Relaxed structures from a DFT study of Ru at the Σ17 (530)[001] symmetric tilt grain boundary in bcc Mo

They can include metastable forms and reference structures, such as a clean host or a free molecule. Learned potentials proposed many of the starting structures, and made any amorphous part.

A periodic cell (Mo143Ru), relaxed in r2SCAN with the first 24 atoms held:
144
Lattice="9.4523 0 0 4.7262 9.186 0 0 0 26.3686" pbc="T T T"
Mo 3.284 4.9 0.523
Mo 6.435 4.9 0.523
Mo 9.585 4.9 0.523
Mo 4.811 7.105 0.649
Mo 7.962 7.105 0.649
Mo 11.112 7.105 0.649
Mo 2.116 0.154 1.606
Mo 5.267 0.154 1.606
Mo 8.418 0.154 1.606
Mo 3.649 2.293 1.946
Mo 6.8 2.293 1.946
Mo 9.951 2.293 1.946
Mo 6.012 6.886 24.422
Mo 9.163 6.886 24.422
Mo 12.314 6.886 24.422
Mo 4.479 4.747 24.763
Mo 7.63 4.747 24.763
Mo 10.781 4.747 24.763
Mo 2.448 2.512 25.72
Mo 5.598 2.512 25.72
Mo 8.749 2.512 25.72
Mo 0.921 0.307 25.845
Mo 4.072 0.307 25.845
Mo 7.223 0.307 25.845
Mo 5.05 4.435 2.584
Mo 8.201 4.434 2.584
Mo 11.352 4.435 2.583
Mo 3.486 6.628 3.044
Mo 6.637 6.627 3.043
Mo 9.788 6.628 3.043
Mo 5.147 8.743 3.645
Mo 8.298 8.743 3.646
Mo 11.448 8.743 3.645
Mo 1.992 1.757 4.18
Mo 5.143 1.756 4.181
Mo 8.295 1.755 4.181
Mo 3.543 3.897 4.705
Mo 6.694 3.896 4.703
Mo 9.845 3.897 4.704
Mo 5.116 6.056 5.24
Mo 8.267 6.056 5.239
Mo 11.418 6.056 5.239
Mo 6.702 8.208 5.792
Mo 9.854 8.207 5.796
Mo 13.004 8.206 5.796
Mo 3.554 1.182 6.321
Mo 6.705 1.183 6.319
Mo 9.854 1.183 6.321
Mo 1.967 3.341 6.878
Mo 5.118 3.339 6.881
Mo 8.269 3.341 6.877
Mo 3.546 5.499 7.402
Mo 6.695 5.5 7.398
Mo 9.849 5.5 7.401
Mo 8.287 7.649 7.949
Mo 5.135 7.65 7.951
Mo 11.438 7.652 7.954
Mo 1.982 0.631 8.488
Mo 5.141 0.628 8.5
Mo 8.287 0.632 8.49
Mo 3.526 2.756 9.031
Mo 6.67 2.763 9.026
Mo 9.824 2.764 9.025
Mo 5.089 4.964 9.547
Mo 8.237 4.97 9.54
Mo 11.389 4.969 9.545
Mo 6.765 7.082 10.145
Mo 9.922 7.084 10.152
Mo 13.064 7.088 10.151
Mo 0.497 0.077 10.595
Mo 3.645 0.068 10.586
Mo 6.794 0.081 10.611
Mo 1.847 2.231 11.282
Mo 4.997 2.202 11.31
Mo 8.148 2.233 11.273
Mo 3.381 4.371 11.565
Mo 6.524 4.373 11.58
Mo 9.666 4.393 11.577
Mo 8.592 6.632 12.509
Mo 5.466 6.635 12.58
Ru 10.205 8.751 12.642
Mo 11.802 6.614 12.716
Mo 7.049 8.834 12.655
Mo 13.307 8.815 12.651
Mo 4.543 4.29 13.713
Mo 7.697 4.289 13.721
Mo 10.85 4.298 13.712
Mo 6.101 2.108 13.934
Mo 9.259 2.112 13.927
Mo 2.947 2.135 13.951
Mo 8.929 9.103 14.712
Mo 5.768 9.088 14.75
Mo 12.075 9.095 14.76
Mo 4.242 6.936 15.141
Mo 7.399 6.944 15.126
Mo 10.535 6.939 15.131
Mo 2.805 4.803 15.762
Mo 5.956 4.796 15.76
Mo 9.106 4.794 15.765
Mo 4.372 2.598 16.246
Mo 7.52 2.589 16.238
Mo 10.671 2.592 16.244
Mo 2.734 0.463 16.805
Mo 5.872 0.46 16.805
Mo 9.032 0.463 16.82
Mo 5.883 7.461 17.349
Mo 9.031 7.464 17.341
Mo 12.183 7.463 17.35
Mo 4.332 5.309 17.886
Mo 7.482 5.307 17.881
Mo 10.633 5.308 17.881
Mo 2.758 3.14 18.418
Mo 5.909 3.139 18.416
Mo 9.06 3.14 18.422
Mo 1.175 0.982 18.971
Mo 4.323 0.981 18.971
Mo 7.474 0.982 18.971
Mo 4.325 8.005 19.498
Mo 7.476 8.003 19.493
Mo 10.625 8.003 19.495
Mo 5.907 5.841 20.05
Mo 9.059 5.843 20.049
Mo 12.209 5.841 20.049
Mo 4.331 3.67 20.578
Mo 7.482 3.671 20.577
Mo 10.632 3.672 20.577
Mo 2.748 1.513 21.13
Mo 5.899 1.513 21.132
Mo 9.05 1.513 21.134
Mo 5.9 8.535 21.668
Mo 9.051 8.535 21.668
Mo 12.201 8.535 21.668
Mo 4.356 6.385 22.193
Mo 7.507 6.386 22.192
Mo 10.657 6.385 22.193
Mo 2.785 4.183 22.719
Mo 5.936 4.184 22.719
Mo 9.087 4.184 22.719
Mo 1.118 2.058 23.327
Mo 4.268 2.058 23.328
Mo 7.419 2.058 23.328
Mo 7.412 9.048 23.785
Mo 10.563 9.048 23.785
Mo 13.714 9.047 23.786

A periodic cell (Mo143Ru), relaxed in r2SCAN with the first 24 atoms held:
144
Lattice="9.4523 0 0 4.7262 9.186 0 0 0 26.3686" pbc="T T T"
Mo 3.284 4.9 0.523
Mo 6.435 4.9 0.523
Mo 9.585 4.9 0.523
Mo 4.811 7.105 0.649
Mo 7.962 7.105 0.649
Mo 11.112 7.105 0.649
Mo 2.116 0.154 1.606
Mo 5.267 0.154 1.606
Mo 8.418 0.154 1.606
Mo 3.649 2.293 1.946
Mo 6.8 2.293 1.946
Mo 9.951 2.293 1.946
Mo 6.012 6.886 24.422
Mo 9.163 6.886 24.422
Mo 12.314 6.886 24.422
Mo 4.479 4.747 24.763
Mo 7.63 4.747 24.763
Mo 10.781 4.747 24.763
Mo 2.448 2.512 25.72
Mo 5.598 2.512 25.72
Mo 8.749 2.512 25.72
Mo 0.921 0.307 25.845
Mo 4.072 0.307 25.845
Mo 7.223 0.307 25.845
Mo 5.05 4.434 2.584
Mo 8.201 4.435 2.584
Mo 11.351 4.435 2.584
Mo 3.486 6.628 3.043
Mo 6.636 6.628 3.042
Mo 9.788 6.628 3.042
Mo 5.145 8.744 3.647
Mo 8.297 8.742 3.644
Mo 11.448 8.742 3.645
Mo 1.988 1.755 4.182
Mo 5.141 1.755 4.181
Mo 8.291 1.755 4.181
Mo 3.541 3.896 4.702
Mo 6.692 3.895 4.702
Mo 9.843 3.897 4.705
Mo 5.112 6.056 5.239
Mo 8.263 6.056 5.238
Mo 11.414 6.054 5.239
Mo 6.7 8.207 5.791
Mo 9.851 8.204 5.795
Mo 13.001 8.207 5.794
Mo 3.553 1.181 6.318
Mo 6.703 1.18 6.32
Mo 9.853 1.184 6.325
Mo 1.963 3.338 6.883
Mo 5.115 3.337 6.877
Mo 8.266 3.338 6.88
Mo 3.545 5.5 7.396
Mo 6.69 5.5 7.392
Mo 9.843 5.498 7.406
Mo 5.133 7.649 7.946
Mo 8.288 7.646 7.946
Mo 11.433 7.639 7.952
Mo 1.982 0.627 8.488
Mo 5.135 0.622 8.489
Mo 8.281 0.629 8.496
Mo 3.518 2.76 9.024
Mo 6.673 2.765 9.027
Mo 9.817 2.769 9.039
Mo 5.077 4.965 9.54
Mo 8.225 4.978 9.533
Mo 11.388 4.963 9.547
Mo 6.77 7.074 10.145
Mo 9.916 7.047 10.17
Mo 13.065 7.072 10.159
Mo 0.494 0.081 10.579
Mo 3.651 0.057 10.585
Mo 6.787 0.062 10.587
Mo 1.851 2.21 11.275
Mo 4.997 2.241 11.27
Mo 8.152 2.255 11.29
Ru 9.664 4.367 11.524
Mo 3.367 4.375 11.577
Mo 6.532 4.388 11.567
Mo 5.496 6.663 12.582
Mo 7.039 8.837 12.648
Mo 8.689 6.636 12.731
Mo 11.83 6.661 12.682
Mo 10.157 8.829 12.659
Mo 13.318 8.863 12.651
Mo 4.556 4.302 13.704
Mo 7.697 4.289 13.707
Mo 10.83 4.307 13.664
Mo 2.966 2.148 13.921
Mo 6.13 2.118 13.914
Mo 9.278 2.122 13.935
Mo 5.785 9.093 14.76
Mo 8.928 9.111 14.775
Mo 12.083 9.101 14.775
Mo 4.247 6.941 15.134
Mo 7.398 6.938 15.134
Mo 10.546 6.944 15.144
Mo 2.802 4.8 15.738
Mo 9.119 4.8 15.741
Mo 5.961 4.795 15.759
Mo 4.377 2.603 16.24
Mo 7.529 2.597 16.239
Mo 10.679 2.603 16.233
Mo 2.733 0.466 16.823
Mo 5.884 0.467 16.826
Mo 9.038 0.464 16.822
Mo 5.885 7.459 17.356
Mo 9.037 7.459 17.356
Mo 12.189 7.458 17.354
Mo 4.332 5.309 17.879
Mo 7.485 5.309 17.879
Mo 10.636 5.309 17.879
Mo 2.76 3.146 18.415
Mo 5.911 3.144 18.42
Mo 9.063 3.144 18.415
Mo 1.175 0.986 18.973
Mo 4.327 0.985 18.975
Mo 7.477 0.984 18.974
Mo 4.328 8.003 19.497
Mo 7.477 8.002 19.498
Mo 10.63 8.003 19.499
Mo 5.909 5.841 20.052
Mo 9.061 5.841 20.052
Mo 12.212 5.841 20.05
Mo 4.333 3.672 20.577
Mo 7.484 3.673 20.578
Mo 10.635 3.673 20.578
Mo 2.75 1.514 21.132
Mo 5.901 1.514 21.133
Mo 9.052 1.514 21.132
Mo 5.902 8.536 21.669
Mo 9.052 8.536 21.67
Mo 12.203 8.536 21.67
Mo 4.358 6.386 22.193
Mo 7.509 6.386 22.195
Mo 10.659 6.385 22.193
Mo 2.787 4.184 22.719
Mo 5.937 4.184 22.72
Mo 9.088 4.184 22.72
Mo 1.119 2.059 23.329
Mo 4.27 2.059 23.328
Mo 7.421 2.059 23.329
Mo 7.413 9.048 23.786
Mo 10.565 9.047 23.785
Mo 13.715 9.047 23.785

A periodic cell (Mo143Ru), relaxed in r2SCAN with the first 24 atoms held:
144
Lattice="9.4523 0 0 4.7262 9.186 0 0 0 26.3686" pbc="T T T"
Mo 3.284 4.9 0.523
Mo 6.435 4.9 0.523
Mo 9.585 4.9 0.523
Mo 4.811 7.105 0.649
Mo 7.962 7.105 0.649
Mo 11.112 7.105 0.649
Mo 2.116 0.154 1.606
Mo 5.267 0.154 1.606
Mo 8.418 0.154 1.606
Mo 3.649 2.293 1.946
Mo 6.8 2.293 1.946
Mo 9.951 2.293 1.946
Mo 6.012 6.886 24.422
Mo 9.163 6.886 24.422
Mo 12.314 6.886 24.422
Mo 4.479 4.747 24.763
Mo 7.63 4.747 24.763
Mo 10.781 4.747 24.763
Mo 2.448 2.512 25.72
Mo 5.598 2.512 25.72
Mo 8.749 2.512 25.72
Mo 0.921 0.307 25.845
Mo 4.072 0.307 25.845
Mo 7.223 0.307 25.845
Mo 5.049 4.442 2.582
Mo 8.199 4.441 2.581
Mo 11.35 4.441 2.582
Mo 3.485 6.636 3.043
Mo 6.635 6.636 3.046
Mo 9.786 6.635 3.043
Mo 5.146 8.754 3.647
Mo 8.296 8.755 3.647
Mo 11.448 8.753 3.646
Mo 1.992 1.767 4.179
Mo 5.144 1.768 4.174
Mo 8.294 1.767 4.177
Mo 3.54 3.91 4.702
Mo 6.691 3.91 4.705
Mo 9.843 3.911 4.703
Mo 5.114 6.074 5.236
Mo 8.263 6.071 5.234
Mo 11.415 6.071 5.238
Mo 6.699 8.226 5.798
Mo 9.85 8.223 5.791
Mo 13.002 8.222 5.793
Mo 3.549 1.204 6.324
Mo 6.701 1.199 6.318
Mo 9.852 1.203 6.322
Mo 1.964 3.359 6.88
Mo 5.12 3.363 6.866
Mo 8.264 3.363 6.869
Mo 3.543 5.517 7.401
Mo 6.693 5.523 7.398
Mo 9.845 5.519 7.398
Mo 8.281 7.672 7.946
Mo 5.132 7.678 7.951
Mo 11.433 7.671 7.953
Mo 1.977 0.655 8.497
Mo 5.13 0.652 8.484
Mo 8.284 0.653 8.489
Mo 3.523 2.786 9.034
Mo 6.667 2.792 9.019
Mo 9.819 2.791 9.018
Mo 5.089 4.996 9.542
Mo 8.241 4.999 9.543
Mo 11.389 4.988 9.546
Mo 9.919 7.1 10.143
Mo 13.064 7.108 10.147
Mo 6.762 7.12 10.153
Mo 0.48 0.114 10.604
Mo 3.646 0.092 10.586
Mo 6.782 0.122 10.592
Ru 1.899 2.249 11.233
Mo 8.182 2.271 11.248
Mo 4.985 2.269 11.255
Mo 3.393 4.427 11.577
Mo 6.539 4.415 11.574
Mo 9.678 4.408 11.566
Mo 5.465 6.677 12.58
Mo 8.601 6.671 12.552
Mo 11.753 6.655 12.551
Mo 6.975 8.931 12.639
Mo 10.139 8.862 12.649
Mo 13.281 8.858 12.644
Mo 4.577 4.283 13.697
Mo 7.733 4.288 13.698
Mo 10.889 4.26 13.693
Mo 2.996 2.087 13.94
Mo 6.181 2.097 13.87
Mo 9.315 2.085 13.896
Mo 5.768 9.053 14.771
Mo 8.911 9.058 14.77
Mo 12.067 9.052 14.775
Mo 4.235 6.905 15.127
Mo 7.384 6.909 15.116
Mo 10.538 6.899 15.123
Mo 2.816 4.766 15.757
Mo 5.969 4.762 15.756
Mo 9.123 4.759 15.754
Mo 4.388 2.567 16.231
Mo 7.535 2.565 16.228
Mo 10.685 2.563 16.238
Mo 2.73 0.435 16.826
Mo 5.88 0.436 16.819
Mo 9.032 0.436 16.822
Mo 9.035 7.426 17.35
Mo 5.885 7.428 17.354
Mo 12.186 7.428 17.354
Mo 4.336 5.281 17.879
Mo 7.487 5.28 17.878
Mo 10.637 5.279 17.879
Mo 2.763 3.116 18.418
Mo 5.914 3.116 18.418
Mo 9.064 3.116 18.417
Mo 1.177 0.959 18.974
Mo 4.328 0.96 18.971
Mo 7.479 0.96 18.972
Mo 4.328 7.981 19.496
Mo 7.479 7.98 19.497
Mo 10.629 7.98 19.494
Mo 5.911 5.821 20.05
Mo 9.061 5.82 20.049
Mo 12.213 5.821 20.05
Mo 4.334 3.654 20.578
Mo 7.485 3.654 20.577
Mo 10.635 3.654 20.578
Mo 2.751 1.498 21.131
Mo 5.902 1.497 21.131
Mo 9.052 1.498 21.131
Mo 5.903 8.521 21.669
Mo 9.053 8.521 21.668
Mo 12.204 8.521 21.669
Mo 4.358 6.374 22.192
Mo 7.509 6.373 22.192
Mo 10.66 6.374 22.191
Mo 2.787 4.173 22.721
Mo 5.937 4.173 22.721
Mo 9.088 4.173 22.721
Mo 1.121 2.05 23.329
Mo 4.271 2.05 23.328
Mo 7.422 2.05 23.328
Mo 7.415 9.04 23.785
Mo 10.566 9.04 23.785
Mo 13.716 9.04 23.785

A periodic cell (Mo143Ru), relaxed in r2SCAN with the first 24 atoms held:
144
Lattice="9.4523 0 0 4.7262 9.186 0 0 0 26.3686" pbc="T T T"
Mo 3.284 4.9 0.523
Mo 6.435 4.9 0.523
Mo 9.585 4.9 0.523
Mo 4.811 7.105 0.649
Mo 7.962 7.105 0.649
Mo 11.112 7.105 0.649
Mo 2.116 0.154 1.606
Mo 5.267 0.154 1.606
Mo 8.418 0.154 1.606
Mo 3.649 2.293 1.946
Mo 6.8 2.293 1.946
Mo 9.951 2.293 1.946
Mo 6.012 6.886 24.422
Mo 9.163 6.886 24.422
Mo 12.314 6.886 24.422
Mo 4.479 4.747 24.763
Mo 7.63 4.747 24.763
Mo 10.781 4.747 24.763
Mo 2.448 2.512 25.72
Mo 5.598 2.512 25.72
Mo 8.749 2.512 25.72
Mo 0.921 0.307 25.845
Mo 4.072 0.307 25.845
Mo 7.223 0.307 25.845
Mo 5.05 4.44 2.584
Mo 8.201 4.442 2.585
Mo 11.352 4.442 2.585
Mo 3.485 6.634 3.041
Mo 6.634 6.634 3.039
Mo 9.787 6.634 3.043
Mo 8.299 8.75 3.648
Mo 11.449 8.75 3.646
Mo 5.148 8.75 3.648
Mo 1.992 1.764 4.175
Mo 5.144 1.764 4.18
Mo 8.295 1.765 4.176
Mo 3.544 3.905 4.702
Mo 6.694 3.905 4.701
Mo 9.846 3.91 4.708
Mo 5.116 6.067 5.239
Mo 8.268 6.07 5.243
Mo 11.419 6.07 5.243
Mo 6.7 8.221 5.787
Mo 9.855 8.216 5.799
Mo 13.007 8.22 5.787
Mo 3.554 1.189 6.321
Mo 6.705 1.191 6.319
Mo 9.855 1.195 6.319
Mo 5.118 3.349 6.878
Mo 1.969 3.355 6.872
Mo 8.27 3.354 6.871
Mo 3.545 5.518 7.398
Mo 6.698 5.517 7.396
Mo 9.85 5.525 7.409
Mo 5.139 7.671 7.953
Mo 8.286 7.667 7.963
Mo 11.444 7.673 7.952
Mo 1.982 0.646 8.491
Mo 5.136 0.628 8.5
Mo 8.279 0.645 8.49
Mo 3.528 2.777 9.018
Mo 6.668 2.78 9.012
Mo 9.827 2.79 9.012
Mo 5.089 4.999 9.534
Mo 8.23 4.979 9.522
Mo 11.4 4.985 9.533
Mo 6.787 7.105 10.147
Mo 13.04 7.106 10.15
Ru 9.9 7.075 10.154
Mo 0.485 0.112 10.596
Mo 3.63 0.108 10.598
Mo 6.797 0.122 10.608
Mo 8.165 2.287 11.242
Mo 1.847 2.279 11.262
Mo 5.009 2.258 11.252
Mo 9.697 4.449 11.538
Mo 3.39 4.411 11.556
Mo 6.534 4.42 11.562
Mo 5.457 6.673 12.538
Mo 10.121 8.784 12.63
Mo 6.999 8.865 12.642
Mo 13.27 8.867 12.645
Mo 11.793 6.633 12.682
Mo 8.649 6.604 12.75
Mo 4.576 4.296 13.699
Mo 7.722 4.278 13.696
Mo 10.859 4.292 13.69
Mo 9.335 2.092 13.849
Mo 3.03 2.111 13.874
Mo 6.179 2.07 13.851
Mo 5.777 9.058 14.772
Mo 8.931 9.077 14.773
Mo 12.074 9.058 14.782
Mo 4.243 6.914 15.131
Mo 7.384 6.918 15.135
Mo 10.543 6.918 15.151
Mo 2.816 4.77 15.747
Mo 9.118 4.768 15.749
Mo 5.967 4.76 15.758
Mo 4.384 2.575 16.226
Mo 7.537 2.565 16.223
Mo 10.687 2.574 16.223
Mo 2.735 0.444 16.821
Mo 5.883 0.444 16.825
Mo 9.037 0.444 16.82
Mo 5.889 7.432 17.358
Mo 9.039 7.436 17.358
Mo 12.193 7.433 17.36
Mo 4.337 5.286 17.879
Mo 7.489 5.285 17.879
Mo 10.64 5.284 17.88
Mo 2.763 3.123 18.414
Mo 5.915 3.122 18.416
Mo 9.065 3.122 18.414
Mo 1.18 0.967 18.97
Mo 4.331 0.967 18.971
Mo 7.482 0.967 18.972
Mo 4.331 7.986 19.496
Mo 7.48 7.986 19.497
Mo 10.632 7.986 19.498
Mo 5.912 5.822 20.052
Mo 9.063 5.824 20.051
Mo 12.214 5.823 20.051
Mo 4.335 3.657 20.577
Mo 7.487 3.658 20.576
Mo 10.637 3.657 20.577
Mo 2.752 1.502 21.13
Mo 5.903 1.502 21.131
Mo 9.053 1.502 21.13
Mo 5.904 8.525 21.667
Mo 9.055 8.525 21.668
Mo 12.205 8.524 21.669
Mo 4.359 6.377 22.193
Mo 7.51 6.376 22.193
Mo 10.66 6.376 22.193
Mo 2.788 4.175 22.721
Mo 5.939 4.175 22.721
Mo 9.089 4.175 22.721
Mo 1.122 2.052 23.328
Mo 4.273 2.052 23.328
Mo 7.424 2.053 23.328
Mo 7.415 9.042 23.785
Mo 10.566 9.042 23.785
Mo 13.717 9.042 23.785

A periodic cell (Mo143Ru), relaxed in r2SCAN with the first 24 atoms held:
144
Lattice="9.4523 0 0 4.7262 9.186 0 0 0 26.3686" pbc="T T T"
Mo 3.284 4.9 0.523
Mo 6.435 4.9 0.523
Mo 9.585 4.9 0.523
Mo 4.811 7.105 0.649
Mo 7.962 7.105 0.649
Mo 11.112 7.105 0.649
Mo 2.116 0.154 1.606
Mo 5.267 0.154 1.606
Mo 8.418 0.154 1.606
Mo 3.649 2.293 1.946
Mo 6.8 2.293 1.946
Mo 9.951 2.293 1.946
Mo 6.012 6.886 24.422
Mo 9.163 6.886 24.422
Mo 12.314 6.886 24.422
Mo 4.479 4.747 24.763
Mo 7.63 4.747 24.763
Mo 10.781 4.747 24.763
Mo 2.448 2.512 25.72
Mo 5.598 2.512 25.72
Mo 8.749 2.512 25.72
Mo 0.921 0.307 25.845
Mo 4.072 0.307 25.845
Mo 7.223 0.307 25.845
Mo 5.044 4.451 2.58
Mo 8.196 4.451 2.582
Mo 11.346 4.452 2.582
Mo 3.478 6.649 3.046
Mo 6.628 6.648 3.042
Mo 9.779 6.648 3.042
Mo 5.142 8.771 3.649
Mo 8.293 8.769 3.647
Mo 11.444 8.77 3.647
Mo 1.989 1.787 4.177
Mo 5.139 1.787 4.177
Mo 8.29 1.785 4.18
Mo 3.538 3.934 4.701
Mo 6.689 3.936 4.703
Mo 9.839 3.934 4.701
Mo 5.109 6.096 5.231
Mo 8.261 6.096 5.237
Mo 11.412 6.096 5.234
Mo 6.697 8.253 5.792
Mo 9.847 8.254 5.791
Mo 12.999 8.253 5.796
Mo 3.546 1.235 6.317
Mo 6.697 1.237 6.316
Mo 9.846 1.239 6.319
Mo 1.959 3.397 6.874
Mo 5.111 3.397 6.874
Mo 8.262 3.398 6.876
Mo 3.536 5.559 7.398
Mo 6.686 5.564 7.402
Mo 9.838 5.562 7.399
Mo 5.117 7.719 7.941
Mo 11.427 7.719 7.939
Mo 8.272 7.716 7.954
Mo 1.966 0.693 8.488
Mo 5.117 0.694 8.487
Mo 8.27 0.699 8.489
Mo 3.519 2.847 9.017
Mo 6.669 2.845 9.017
Mo 9.817 2.854 9.03
Mo 5.095 5.037 9.555
Mo 8.247 5.035 9.553
Mo 11.389 5.04 9.553
Mo 6.741 7.16 10.141
Mo 9.903 7.165 10.117
Mo 13.052 7.162 10.132
Mo 0.451 0.178 10.605
Mo 3.6 0.187 10.596
Mo 6.749 0.182 10.604
Mo 1.868 2.328 11.234
Mo 5.018 2.305 11.253
Mo 8.174 2.334 11.256
Mo 6.546 4.441 11.611
Mo 3.401 4.478 11.602
Mo 9.69 4.511 11.634
Ru 8.356 6.721 12.304
Mo 11.611 6.702 12.429
Mo 5.383 6.687 12.494
Mo 10.075 8.842 12.636
Mo 6.902 8.928 12.649
Mo 13.215 8.87 12.646
Mo 10.974 4.213 13.712
Mo 4.645 4.253 13.711
Mo 7.866 4.359 13.704
Mo 3.077 2.057 13.82
Mo 6.233 2.085 13.812
Mo 9.37 2.072 13.83
Mo 5.743 8.996 14.785
Mo 8.894 8.99 14.779
Mo 12.037 8.995 14.777
Mo 7.389 6.838 15.097
Mo 10.514 6.824 15.097
Mo 4.219 6.853 15.105
Mo 2.853 4.694 15.783
Mo 6.007 4.699 15.773
Mo 9.16 4.679 15.806
Mo 4.406 2.505 16.225
Mo 7.553 2.515 16.206
Mo 10.707 2.499 16.236
Mo 2.727 0.386 16.821
Mo 5.874 0.385 16.816
Mo 9.025 0.391 16.823
Mo 5.884 7.376 17.346
Mo 9.038 7.37 17.345
Mo 12.186 7.376 17.344
Mo 4.35 5.236 17.881
Mo 7.496 5.235 17.884
Mo 10.655 5.233 17.892
Mo 2.775 3.067 18.424
Mo 5.926 3.069 18.42
Mo 9.074 3.066 18.431
Mo 1.186 0.916 18.971
Mo 4.337 0.916 18.969
Mo 7.487 0.92 18.967
Mo 4.335 7.943 19.493
Mo 7.486 7.943 19.492
Mo 10.637 7.943 19.491
Mo 5.918 5.787 20.051
Mo 9.069 5.788 20.053
Mo 12.221 5.788 20.054
Mo 4.341 3.622 20.577
Mo 7.49 3.622 20.579
Mo 10.642 3.621 20.58
Mo 2.755 1.47 21.131
Mo 5.906 1.47 21.13
Mo 9.057 1.469 21.132
Mo 5.907 8.496 21.667
Mo 9.058 8.496 21.667
Mo 12.209 8.497 21.666
Mo 4.36 6.353 22.19
Mo 7.51 6.354 22.191
Mo 10.662 6.354 22.19
Mo 2.79 4.154 22.726
Mo 5.94 4.155 22.724
Mo 9.091 4.155 22.724
Mo 1.126 2.037 23.329
Mo 4.277 2.037 23.329
Mo 7.427 2.037 23.33
Mo 7.418 9.029 23.785
Mo 10.569 9.029 23.786
Mo 13.72 9.029 23.785

A periodic cell (Mo143Ru), relaxed in r2SCAN with the first 24 atoms held:
144
Lattice="9.4523 0 0 4.7262 9.186 0 0 0 26.3686" pbc="T T T"
Mo 3.284 4.9 0.523
Mo 6.435 4.9 0.523
Mo 9.585 4.9 0.523
Mo 4.811 7.105 0.649
Mo 7.962 7.105 0.649
Mo 11.112 7.105 0.649
Mo 2.116 0.154 1.606
Mo 5.267 0.154 1.606
Mo 8.418 0.154 1.606
Mo 3.649 2.293 1.946
Mo 6.8 2.293 1.946
Mo 9.951 2.293 1.946
Mo 6.012 6.886 24.422
Mo 9.163 6.886 24.422
Mo 12.314 6.886 24.422
Mo 4.479 4.747 24.763
Mo 7.63 4.747 24.763
Mo 10.781 4.747 24.763
Mo 2.448 2.512 25.72
Mo 5.598 2.512 25.72
Mo 8.749 2.512 25.72
Mo 0.921 0.307 25.845
Mo 4.072 0.307 25.845
Mo 7.223 0.307 25.845
Mo 5.054 4.419 2.585
Mo 8.204 4.417 2.584
Mo 11.355 4.416 2.583
Mo 3.494 6.609 3.044
Mo 6.644 6.609 3.043
Mo 9.794 6.607 3.043
Mo 5.149 8.718 3.642
Mo 8.299 8.716 3.639
Mo 11.451 8.717 3.638
Mo 1.993 1.727 4.183
Mo 5.144 1.728 4.184
Mo 8.296 1.727 4.185
Mo 3.545 3.864 4.707
Mo 6.697 3.864 4.706
Mo 9.846 3.861 4.71
Mo 5.116 6.016 5.243
Mo 8.266 6.014 5.24
Mo 11.417 6.014 5.236
Mo 6.703 8.161 5.794
Mo 9.855 8.158 5.79
Mo 13.006 8.161 5.796
Mo 3.557 1.139 6.311
Mo 6.702 1.139 6.311
Mo 9.857 1.139 6.325
Mo 1.962 3.288 6.884
Mo 5.117 3.29 6.882
Mo 8.267 3.285 6.889
Mo 3.546 5.438 7.408
Mo 6.698 5.439 7.412
Mo 9.846 5.432 7.412
Mo 5.14 7.585 7.942
Mo 8.285 7.579 7.937
Mo 11.443 7.574 7.932
Mo 2.011 0.594 8.463
Mo 5.151 0.574 8.472
Mo 8.286 0.583 8.477
Mo 3.502 2.689 9.051
Mo 6.662 2.688 9.054
Mo 9.808 2.656 9.078
Mo 5.07 4.899 9.546
Mo 8.226 4.877 9.555
Mo 11.364 4.868 9.555
Mo 3.609 6.982 10.148
Mo 9.924 7.011 10.147
Mo 6.769 7.018 10.162
Ru 5.251 9.134 10.442
Mo 8.393 9.169 10.515
Mo 11.55 9.151 10.521
Mo 4.885 2.17 11.357
Mo 1.669 2.107 11.536
Mo 8.013 2.144 11.465
Mo 3.327 4.34 11.582
Mo 6.491 4.34 11.583
Mo 9.65 4.32 11.596
Mo 8.689 6.642 12.641
Mo 11.845 6.69 12.649
Mo 7.181 8.816 12.631
Mo 10.315 8.866 12.635
Mo 13.52 8.864 12.587
Mo 5.548 6.629 12.724
Mo 4.507 4.341 13.719
Mo 7.658 4.363 13.729
Mo 10.82 4.374 13.735
Mo 2.892 2.21 14.014
Mo 6.043 2.208 14.02
Mo 9.192 2.225 14.029
Mo 1.09 0.021 14.686
Mo 4.241 0.005 14.713
Mo 7.405 0.014 14.683
Mo 4.265 7.021 15.124
Mo 7.417 7.014 15.135
Mo 10.57 7.019 15.128
Mo 2.808 4.877 15.771
Mo 5.954 4.881 15.763
Mo 9.107 4.88 15.769
Mo 4.375 2.664 16.272
Mo 7.52 2.668 16.271
Mo 10.675 2.67 16.272
Mo 2.755 0.52 16.808
Mo 5.913 0.52 16.803
Mo 9.061 0.521 16.802
Mo 5.901 7.538 17.334
Mo 9.054 7.536 17.342
Mo 12.204 7.539 17.336
Mo 4.345 5.375 17.886
Mo 7.494 5.373 17.887
Mo 10.645 5.374 17.888
Mo 2.77 3.195 18.426
Mo 5.919 3.196 18.422
Mo 9.07 3.195 18.425
Mo 1.183 1.031 18.974
Mo 4.335 1.03 18.975
Mo 7.486 1.03 18.971
Mo 4.336 8.052 19.496
Mo 7.487 8.052 19.496
Mo 10.638 8.052 19.495
Mo 5.917 5.889 20.049
Mo 12.218 5.888 20.049
Mo 9.068 5.887 20.051
Mo 4.34 3.712 20.58
Mo 7.491 3.711 20.581
Mo 10.642 3.712 20.58
Mo 2.756 1.546 21.135
Mo 5.906 1.547 21.134
Mo 9.057 1.547 21.134
Mo 5.905 8.566 21.668
Mo 9.056 8.566 21.669
Mo 12.207 8.567 21.668
Mo 4.364 6.412 22.195
Mo 7.514 6.413 22.196
Mo 10.665 6.413 22.195
Mo 2.789 4.207 22.716
Mo 5.94 4.207 22.717
Mo 9.091 4.207 22.717
Mo 1.119 2.075 23.328
Mo 4.269 2.075 23.328
Mo 7.42 2.075 23.329
Mo 7.414 9.063 23.786
Mo 10.565 9.063 23.786
Mo 13.715 9.063 23.785
